Relaxed surfaces of Rb2LuScO4 (C2/m)

Miller indices refer to the conventional cell with roughly a = 13.0 Å, b = 3.3 Å, c = 5.8 Å, beta = 98.5°. A slab's termination, or an adsorbate's site, needn't be the most stable one. Unless it was free, the lattice is the bulk crystal's, which may come from another functional.

A (31-1) slab (5 Lu, 20 O, 10 Rb and 5 Sc atoms), relaxed in r2SCAN+rVV10:
40
Lattice="6.6365 0 0 3.3111 7.4789 0 0 0 26.3485" pbc="T T F"
Rb 3.317 0.795 7.779
Rb 6.621 0.655 7.886
O 1.728 3.159 8.093
O 4.898 3.152 8.145
Lu 6.641 4.469 8.389
Sc 3.304 4.451 8.484
O 4.93 5.951 8.467
O 8.322 5.967 8.563
O 3.271 4.579 10.496
O 6.674 4.582 10.49
Rb 1.668 2.203 10.672
Rb 4.965 2.193 10.69
Lu 4.978 6.062 10.697
Sc 8.28 6.071 10.71
O 9.9 7.45 10.926
O 6.675 7.454 10.988
O 5.02 6.062 12.926
O 8.244 6.056 12.886
Lu 0 0 13.174
Sc 3.318 0 13.174
Rb 3.303 3.73 13.183
Rb 6.645 3.748 13.166
O 4.928 1.417 13.422
O 1.704 1.423 13.462
O 0.047 0.029 15.422
O 3.272 0.025 15.361
Sc 1.667 1.408 15.638
Lu 4.969 1.417 15.651
Rb 4.982 5.286 15.658
Rb 8.279 5.276 15.676
O 3.273 2.897 15.858
O 6.677 2.9 15.853
O 1.626 1.512 17.785
O 5.017 1.528 17.881
Sc 6.644 3.028 17.864
Lu 3.307 3.009 17.959
O 5.049 4.327 18.203
O 8.22 4.32 18.255
Rb 3.327 6.824 18.462
Rb 6.631 6.684 18.57

A (101) slab (5 Lu, 20 O, 10 Rb and 5 Sc atoms), relaxed in r2SCAN+rVV10:
40
Lattice="3.3187 0 0 0 14.9688 0 0 0 26.3701" pbc="T T F"
Rb 1.659 8.059 7.795
Rb 1.659 0.628 7.903
O 0 10.472 8.103
O 0 3.081 8.156
Lu 1.659 11.84 8.43
Sc 1.659 4.334 8.469
O 0 5.808 8.496
O 0 13.371 8.558
O 1.659 4.427 10.482
O 1.659 11.996 10.525
Rb 0 2.086 10.692
Lu 0 5.954 10.721
Rb 0 9.567 10.695
Sc 0 13.443 10.71
O 1.659 14.8 10.927
O 1.659 7.375 11.018
O 0 13.398 12.866
O 0 5.98 12.957
Rb 1.659 3.634 13.213
Sc 1.659 7.37 13.185
Rb 1.659 11.105 13.157
Lu 1.659 14.854 13.185
O 0 8.76 13.413
O 0 1.341 13.504
O 1.659 7.364 15.353
O 1.659 14.908 15.443
Lu 0 8.785 15.649
Sc 0 1.297 15.661
Rb 0 5.173 15.675
Rb 0 12.653 15.679
O 1.659 2.743 15.845
O 1.659 10.313 15.888
O 0 1.368 17.812
Lu 1.659 2.899 17.94
O 0 8.931 17.874
Sc 1.659 10.405 17.901
O 0 11.658 18.214
O 0 4.267 18.267
Rb 1.659 14.111 18.467
Rb 1.659 6.68 18.576

A (100) slab (2 Lu, 8 O, 4 Rb and 2 Sc atoms), relaxed in r2SCAN+rVV10:
16
Lattice="3.3187 0 0 0 5.7471 0 0 0 28.7291" pbc="T T F"
Rb 0 0.144 8.225
O 1.659 4.883 10.016
O 0 1.806 10.136
Lu 0 3.797 11.091
Sc 1.659 0.955 11.219
O 1.659 2.832 12.246
O 0 0.002 12.274
Rb 0 1.903 14.379
Rb 1.659 4.765 14.351
O 1.659 0.918 16.455
O 0 3.835 16.483
Sc 0 5.712 17.51
Lu 1.659 2.871 17.638
O 1.659 4.861 18.594
O 0 1.785 18.713
Rb 1.659 0.776 20.504

A (11-1) slab (4 Lu, 16 O, 8 Rb and 4 Sc atoms), relaxed in r2SCAN+rVV10:
32
Lattice="6.6365 0 0 -1.6658 6.4953 0 0 0 27.2611" pbc="T T F"
Rb 1.675 4.045 7.088
O 0.114 5.48 8.589
O 3.189 5.403 8.674
Lu 4.972 6.377 9.457
Sc 1.643 6.429 9.592
O 1.671 1.215 10.24
O 4.953 1.221 10.157
Rb -0.005 3.397 10.524
Rb 3.313 3.382 10.572
O 5.013 5.655 11.438
O 1.603 5.677 11.461
Lu 4.99 0.442 12.236
Sc 1.647 0.458 12.235
O 0.048 1.632 13.016
O 3.267 1.649 12.962
Rb 1.638 3.874 13.627
Rb 4.99 3.888 13.634
O -0.056 6.129 14.245
O 3.361 6.113 14.299
Sc 0.011 0.809 15.026
Lu 3.304 0.825 15.026
O 1.615 2.107 15.823
O 5.026 2.085 15.8
Rb -0.003 4.365 16.737
Rb 3.315 4.38 16.689
O -0.014 0.052 17.022
O 3.342 0.046 17.104
Sc 4.986 1.333 17.67
Lu 1.657 1.385 17.804
O 3.439 2.359 18.587
O -0.122 2.282 18.673
Rb 4.953 3.717 20.173

A (31-1) slab (8 Lu, 32 O, 16 Rb and 8 Sc atoms), relaxed in r2SCAN+rVV10 with the first 20 atoms held:
64
Lattice="6.6365 0 0 3.3111 7.4789 0 0 0 33.7553" pbc="T T F"
O 4.925 1.433 13.4
O 1.704 1.442 13.461
O 0.052 0.038 15.417
O 3.272 0.029 15.357
Sc 1.659 1.471 15.643
Lu 4.977 1.471 15.643
Rb 4.985 5.223 15.644
Rb 8.28 5.198 15.643
O 3.266 2.904 15.869
O 6.681 2.913 15.93
O 1.613 1.5 17.826
O 5.029 1.509 17.886
Lu 3.317 2.942 18.112
Sc 6.636 2.942 18.112
Rb 3.325 6.694 18.113
Rb 6.621 6.669 18.112
O 8.243 4.376 18.338
O 5.022 4.384 18.399
O 6.59 2.971 20.295
O 3.369 2.98 20.355
Rb 3.315 0.798 7.771
Rb 6.62 0.655 7.884
O 1.728 3.164 8.091
O 4.897 3.158 8.14
Lu 6.64 4.474 8.391
Sc 3.304 4.455 8.484
O 4.931 5.956 8.471
O 8.32 5.974 8.567
O 3.271 4.58 10.495
O 6.673 4.582 10.492
Rb 1.668 2.197 10.665
Rb 4.964 2.185 10.678
Lu 4.979 6.065 10.702
Sc 8.28 6.077 10.711
O 9.901 7.449 10.928
O 6.673 7.453 10.99
O 5.018 6.061 12.939
O 8.244 6.058 12.895
Rb 6.644 3.748 13.143
Sc 3.318 0.007 13.192
Lu 6.637 0.005 13.185
Rb 3.304 3.726 13.152
Rb 1.65 0.665 20.612
Rb 4.991 0.687 20.603
Sc 4.976 4.406 20.563
Lu 8.293 4.408 20.571
O 6.587 5.831 20.816
O 3.361 5.834 20.861
O 4.932 4.439 22.765
O 8.341 4.443 22.827
Sc 3.325 5.815 23.044
Rb 3.33 2.228 23.078
Rb 6.626 2.217 23.091
Lu 6.627 5.827 23.053
O 4.932 7.311 23.263
O 8.335 7.312 23.261
O 3.286 5.918 25.188
O 6.675 5.936 25.285
Sc 8.301 7.437 25.272
Lu 4.965 7.418 25.364
O 3.397 1.256 25.615
O 6.566 1.249 25.665
Rb 1.674 3.759 25.871
Rb 4.979 3.616 25.985

A (101) slab (8 Lu, 32 O, 16 Rb and 8 Sc atoms), relaxed in r2SCAN+rVV10 with the first 20 atoms held:
64
Lattice="3.3187 0 0 0 14.9688 0 0 0 33.7704" pbc="T T F"
O 0 8.772 13.402
O 0 1.365 13.487
O 1.659 7.364 15.35
O 1.659 14.926 15.435
Rb 0 5.103 15.635
Sc 0 1.359 15.652
Lu 0 8.844 15.652
Rb 0 12.584 15.668
O 1.659 2.761 15.869
O 1.659 10.323 15.953
O 0 1.353 17.817
O 0 8.915 17.902
Lu 1.659 2.833 18.119
Rb 1.659 6.573 18.135
Sc 1.659 10.317 18.119
Rb 1.659 14.062 18.102
O 0 11.719 18.336
O 0 4.313 18.42
O 1.659 10.312 20.284
O 1.659 2.905 20.368
Rb 1.659 8.061 7.794
Rb 1.659 0.626 7.895
O 0 10.475 8.105
O 0 3.084 8.153
Lu 1.659 11.843 8.436
Sc 1.659 4.336 8.469
O 0 5.812 8.5
O 0 13.374 8.563
O 1.659 4.425 10.482
O 1.659 11.994 10.531
Rb 0 2.076 10.681
Lu 0 5.955 10.725
Rb 0 9.558 10.691
Sc 0 13.447 10.716
O 1.659 14.797 10.929
O 1.659 7.372 11.02
O 0 13.402 12.881
O 0 5.978 12.968
Rb 1.659 11.108 13.138
Rb 1.659 3.627 13.181
Sc 1.659 7.373 13.198
Lu 1.659 14.863 13.199
Rb 0 0.569 20.632
Sc 0 4.303 20.573
Rb 0 8.05 20.589
Lu 0 11.782 20.571
O 1.659 5.698 20.803
O 1.659 13.243 20.89
O 0 4.305 22.751
O 0 11.848 22.841
Lu 1.659 5.721 23.046
Rb 1.659 2.118 23.079
Rb 1.659 9.6 23.09
Sc 1.659 13.199 23.054
O 0 14.651 23.239
O 0 7.251 23.289
O 1.659 13.271 25.207
O 1.659 5.865 25.271
Sc 0 7.34 25.302
Lu 0 14.803 25.334
O 1.659 8.593 25.618
O 1.659 1.202 25.665
Rb 0 11.05 25.875
Rb 0 3.616 25.976
